Relaxed point defects in Ga3Pt4Ge4 (R-3m)

Each is one defect in a periodic cell, named by the atoms that it adds and removes. Nearby atoms may have rearranged, and its site needn't be the most stable one. Unless it was free, the lattice is the bulk crystal's, which may come from another functional.

One interstitial H atom (Ga9Ge12HPt12), relaxed in r2SCAN with the lattice free:
34
Lattice="-0.0026 -2.2667 12.301 0.0015 -5.0491 -12.4024 6.3825 13.7569 24.8548" pbc="T T T"
Ge 0.022 -5.046 -7.111
Pt 0.023 -5.053 -4.483
Ge 0.003 -2.586 -3.527
Ga 0.137 -4.871 -1.942
Pt 0.008 -4.865 0.849
Pt 2.151 -1.207 0.9
Ga 0.021 -2.403 1.802
Ga 2.138 1.252 1.852
Ge 0.016 -4.865 3.4
Ge 2.147 -1.207 3.451
Pt 0.011 -2.427 4.341
Pt 2.154 1.23 4.392
Ge 0.029 -2.428 6.953
Ge 2.132 1.23 7.003
Ge 4.274 4.876 7.067
Pt 2.141 3.653 7.969
Ge 2.159 -1.195 8.824
Ga 2.022 3.833 10.511
H 4.289 4.064 10.579
Pt 2.157 -1.045 11.403
Ga 0.019 -2.24 12.299
Ga 2.133 1.418 12.352
Ga 4.27 5.101 12.592
Pt 4.27 7.59 13.296
Ga 4.272 2.64 14.225
Ge 4.273 7.509 15.873
Pt 4.274 2.619 16.766
Ge 2.143 1.394 17.642
Ge 4.274 5.054 17.689
Pt 4.272 5.034 20.295
Ge 4.272 7.454 21.174
Ga 4.267 5.165 22.86
Pt 4.265 7.719 23.756
Pt 6.381 11.322 23.907
